Relaxed structures from a DFT study of N on O's site next to a vacancy of O in Ga2O3 (C2/m); at a 4-fold site of O and a 3-fold site of O

They can include metastable forms, forms that only their symmetry keeps from distorting, and reference structures, such as a clean host or a free molecule. Many lattices were held, and may come from another functional. Learned potentials proposed many of the starting structures, and made any amorphous part.

A supercell with the defect (32 Ga, 1 N and 46 O atoms, charge -1), relaxed in r2SCAN:
79
Lattice="-7.5171 -1.5199 5.6388 -6.1283 7.5996 -0.0022 -4.7395 -7.5996 -5.6432" pbc="T T T"
O -8.86 -3.047 -5.313
Ga -6.959 -6.061 -4.585
Ga -6.984 -3.041 -4.604
O -5.039 -6.07 -4.295
O -11.131 -1.484 -4.263
Ga -10.181 -3.033 -3.986
Ga -10.141 0.035 -3.966
O -7.298 -7.577 -3.436
O -7.332 -4.547 -3.446
O -7.328 -1.529 -3.44
O -9.641 3.067 -2.271
O -9.706 -6.076 -2.216
O -9.727 -3.015 -2.206
O -3.633 -1.594 -2.176
O -9.728 0.066 -2.184
Ga -6.769 -4.287 -1.658
Ga -6.77 -1.8 -1.655
Ga -12.946 0.113 -1.664
Ga -6.827 1.398 -1.667
Ga -12.927 -2.99 -1.648
O -11.962 -4.541 -1.355
O -11.968 -1.443 -1.363
O -5.855 -0.155 -1.388
O -12 1.668 -1.425
O -5.834 2.956 -1.39
Ga -10.04 -7.6 -1.057
Ga -10.035 -4.551 -1.053
Ga -3.734 -3.095 -0.982
Ga -10.05 -1.477 -1.046
Ga -3.957 -0.038 -1.027
Ga -10.081 1.599 -1.005
O -8.172 -4.552 -0.356
O -14.293 -3.043 -0.368
O -8.18 -1.529 -0.355
O -14.287 0.012 -0.362
O -2.04 0.003 -0.359
O -8.122 1.459 -0.351
O -8.037 4.629 -0.355
O -10.219 -6.08 0.337
O -16.342 -1.512 0.343
O -4.11 1.509 0.347
N -10.18 3.081 0.299
O -10.247 -3.046 0.363
O -4.068 -1.507 0.369
O -10.234 -0.01 0.365
Ga -8.349 -3.039 1.032
Ga -8.326 -0.012 1.02
Ga -14.451 1.522 1.033
Ga -14.467 -1.534 1.055
Ga -8.376 3.029 1.07
Ga -8.294 6.106 1.059
O -6.428 -3.031 1.312
O -12.589 -4.567 1.392
O -12.558 -1.539 1.382
O -6.417 -0.012 1.387
O -12.557 1.511 1.384
O -6.444 3.045 1.383
Ga -11.559 -6.075 1.631
Ga -11.514 3.042 1.59
Ga -11.57 -3.061 1.67
Ga -5.419 -1.53 1.656
Ga -11.564 -0.01 1.661
Ga -5.444 1.525 1.655
O -8.68 -4.562 2.203
O -8.709 -1.528 2.209
O -14.814 -0.016 2.196
O -8.679 1.49 2.224
O -8.639 4.599 2.224
O -11.099 -0.051 3.437
O -11.123 3.026 3.411
O -11.063 6.077 3.425
Ga -8.221 -1.524 3.977
Ga -8.203 1.525 3.988
Ga -14.263 3.004 3.951
O -13.322 4.567 4.232
O -7.214 -0.006 4.268
Ga -11.447 1.496 4.563
Ga -11.428 4.552 4.571
O -9.566 1.519 5.268

A supercell with the defect (32 Ga, 1 N and 46 O atoms, charge -1), relaxed in HSE06:
79
Lattice="-7.5171 -1.5199 5.6388 -6.1283 7.5996 -0.0022 -4.7395 -7.5996 -5.6432" pbc="T T T"
O -8.858 -3.047 -5.304
Ga -6.956 -6.062 -4.585
Ga -6.983 -3.042 -4.603
O -5.035 -6.069 -4.298
O -11.125 -1.485 -4.266
Ga -4.047 -4.555 -4.01
Ga -10.185 -3.034 -3.987
Ga -10.148 0.035 -3.966
O -7.313 -4.548 -3.45
O -7.272 -7.576 -3.433
O -7.308 -1.53 -3.443
O -9.665 3.068 -2.274
O -9.73 -6.074 -2.215
O -9.75 -3.014 -2.205
O -3.662 -1.6 -2.174
O -9.752 0.066 -2.184
Ga -6.774 -4.296 -1.659
Ga -6.774 -1.792 -1.655
Ga -12.941 0.11 -1.661
Ga -6.82 1.402 -1.662
Ga -12.923 -2.991 -1.645
O -11.968 -4.542 -1.353
O -11.974 -1.445 -1.357
O -5.86 -0.153 -1.382
O -12.006 1.665 -1.418
O -5.835 2.959 -1.384
Ga -10.043 -7.599 -1.055
Ga -10.04 -4.55 -1.051
Ga -3.723 -3.099 -0.983
Ga -10.054 -1.475 -1.044
Ga -3.961 -0.042 -1.024
Ga -10.084 1.603 -1.004
O -8.18 -4.551 -0.36
O -14.297 -3.041 -0.378
O -8.187 -1.53 -0.359
O -14.289 0.015 -0.371
O -2.041 0.002 -0.369
O -8.121 1.453 -0.358
O -8.034 4.633 -0.366
O -10.218 -6.08 0.348
N -10.172 3.081 0.303
O -10.247 -3.049 0.378
O -16.34 -1.508 0.356
O -4.063 -1.505 0.381
O -10.234 -0.013 0.377
O -4.108 1.507 0.357
Ga -8.345 -3.04 1.034
Ga -8.323 -0.012 1.021
Ga -14.448 1.522 1.036
Ga -14.465 -1.534 1.06
Ga -8.375 3.027 1.077
Ga -8.29 6.107 1.061
O -6.42 -3.031 1.303
O -12.585 -4.569 1.383
O -12.555 -1.541 1.38
O -6.411 -0.011 1.384
O -12.55 1.51 1.378
O -6.438 3.045 1.379
Ga -11.516 3.041 1.584
Ga -11.579 -3.063 1.671
Ga -5.424 -1.53 1.653
Ga -11.572 -0.013 1.66
Ga -5.449 1.525 1.655
O -8.654 -4.562 2.207
O -8.683 -1.529 2.212
O -14.789 -0.016 2.2
O -8.657 1.489 2.227
O -8.617 4.599 2.226
O -11.124 -0.054 3.436
O -11.143 3.025 3.407
O -11.087 6.078 3.423
Ga -8.213 -1.523 3.981
Ga -8.198 1.524 3.99
Ga -14.252 3.008 3.954
O -13.323 4.568 4.239
O -7.219 -0.005 4.275
Ga -11.448 1.494 4.561
Ga -11.428 4.552 4.567
O -9.569 1.518 5.257

A supercell with the defect (32 Ga, 1 N and 46 O atoms, charge -1), relaxed in PBEsol:
79
Lattice="-7.5171 -1.5199 5.6388 -6.1283 7.5996 -0.0022 -4.7395 -7.5996 -5.6432" pbc="T T T"
O -8.861 -3.047 -5.315
Ga -6.957 -6.06 -4.583
Ga -6.984 -3.041 -4.603
O -5.036 -6.07 -4.296
O -11.129 -1.485 -4.264
Ga -10.182 -3.034 -3.985
Ga -10.143 0.034 -3.964
O -7.303 -7.576 -3.436
O -7.336 -4.546 -3.446
O -7.331 -1.531 -3.439
O -9.637 3.065 -2.272
O -9.7 -6.075 -2.216
O -9.72 -3.015 -2.206
O -3.634 -1.594 -2.176
O -9.723 0.065 -2.183
Ga -6.766 -4.289 -1.66
Ga -6.767 -1.799 -1.655
Ga -12.946 0.112 -1.666
Ga -6.826 1.399 -1.667
Ga -12.926 -2.99 -1.65
O -11.964 -4.541 -1.354
O -11.97 -1.443 -1.363
O -5.857 -0.155 -1.388
O -12.002 1.667 -1.425
O -5.836 2.957 -1.39
Ga -10.042 -7.599 -1.058
Ga -10.035 -4.55 -1.056
Ga -3.74 -3.096 -0.986
Ga -10.05 -1.478 -1.047
Ga -3.959 -0.037 -1.028
Ga -10.082 1.599 -1.006
O -8.17 -4.55 -0.355
O -14.292 -3.042 -0.368
O -8.178 -1.531 -0.354
O -14.286 0.012 -0.362
O -2.04 0.004 -0.359
O -8.039 4.628 -0.356
O -8.12 1.458 -0.35
O -10.218 -6.08 0.336
O -16.342 -1.512 0.344
O -4.11 1.51 0.347
N -10.179 3.079 0.297
O -10.247 -3.046 0.363
O -4.069 -1.507 0.37
O -10.234 -0.01 0.365
Ga -8.347 -3.039 1.034
Ga -8.325 -0.011 1.023
Ga -14.449 1.521 1.037
Ga -14.465 -1.535 1.059
Ga -8.377 3.03 1.069
Ga -8.294 6.106 1.062
O -6.423 -3.031 1.302
O -12.588 -4.568 1.396
O -12.556 -1.539 1.382
O -6.415 -0.01 1.388
O -12.554 1.511 1.385
O -6.444 3.046 1.384
Ga -11.558 -6.075 1.631
Ga -11.513 3.041 1.588
Ga -11.572 -3.062 1.671
Ga -5.421 -1.53 1.657
Ga -11.565 -0.011 1.662
Ga -5.446 1.526 1.657
O -8.684 -4.562 2.203
O -8.714 -1.528 2.209
O -14.818 -0.017 2.197
O -8.686 1.491 2.224
O -8.647 4.599 2.224
O -11.095 -0.051 3.437
O -11.12 3.027 3.408
O -11.059 6.078 3.425
Ga -14.264 3.005 3.95
Ga -8.22 -1.523 3.977
Ga -8.202 1.526 3.985
O -13.324 4.567 4.229
O -7.217 -0.005 4.267
Ga -11.449 1.497 4.56
Ga -11.429 4.553 4.567
O -9.566 1.52 5.268

A supercell with the defect (32 Ga, 1 N and 46 O atoms, charge -1), relaxed in RPBE:
79
Lattice="-7.5171 -1.5199 5.6388 -6.1283 7.5996 -0.0022 -4.7395 -7.5996 -5.6432" pbc="T T T"
O -8.873 -3.046 -5.325
Ga -6.968 -6.056 -4.57
Ga -6.995 -3.04 -4.587
O -5.043 -6.071 -4.291
O -11.143 -1.484 -4.256
Ga -10.184 -3.034 -3.99
Ga -10.138 0.032 -3.964
O -7.357 -7.578 -3.432
O -7.372 -4.544 -3.424
O -7.368 -1.529 -3.419
O -9.591 3.063 -2.28
O -9.652 -6.079 -2.228
O -9.673 -3.017 -2.222
O -3.587 -1.586 -2.188
O -9.666 0.064 -2.195
Ga -6.733 -4.28 -1.652
Ga -12.93 -2.99 -1.652
Ga -12.954 0.111 -1.671
Ga -6.836 1.397 -1.673
Ga -6.737 -1.807 -1.649
O -11.955 -4.542 -1.362
O -11.958 -1.442 -1.383
O -5.843 -0.148 -1.4
O -11.986 1.66 -1.446
O -5.834 2.958 -1.402
Ga -10.034 -7.6 -1.068
Ga -10.017 -4.552 -1.074
Ga -10.031 -1.481 -1.066
Ga -3.77 -3.093 -0.999
Ga -3.945 -0.029 -1.04
Ga -10.07 1.595 -1.016
O -8.147 -4.552 -0.354
O -14.281 -3.044 -0.352
O -8.156 -1.53 -0.351
O -14.276 0.008 -0.351
O -2.034 0.006 -0.348
O -8.112 1.466 -0.338
O -8.047 4.624 -0.346
O -10.226 -6.078 0.32
O -10.252 -3.044 0.339
O -16.353 -1.518 0.33
O -10.241 -0.01 0.346
O -4.121 1.516 0.336
N -10.202 3.079 0.28
O -4.09 -1.509 0.351
Ga -8.353 -3.039 1.036
Ga -8.337 -0.011 1.032
Ga -14.458 1.522 1.04
Ga -14.472 -1.538 1.068
Ga -8.397 3.035 1.065
Ga -8.312 6.103 1.065
O -6.431 -3.03 1.315
O -12.595 -4.567 1.425
O -12.559 -1.535 1.389
O -6.427 -0.01 1.404
O -12.562 1.512 1.4
O -6.461 3.046 1.398
Ga -11.552 -6.076 1.632
Ga -11.51 3.042 1.592
Ga -11.56 -3.059 1.664
Ga -5.418 -1.529 1.662
Ga -11.555 -0.008 1.661
Ga -5.446 1.528 1.655
O -8.735 -4.56 2.204
O -8.769 -1.53 2.212
O -14.866 -0.016 2.199
O -8.742 1.493 2.228
O -8.703 4.599 2.231
O -11.043 -0.043 3.428
O -11.069 3.03 3.403
O -11.013 6.077 3.419
Ga -14.284 3.003 3.946
Ga -8.23 -1.524 3.971
Ga -8.211 1.529 3.981
O -7.212 -0.005 4.249
O -13.322 4.563 4.21
Ga -11.441 1.502 4.552
Ga -11.422 4.553 4.561
O -9.557 1.523 5.284
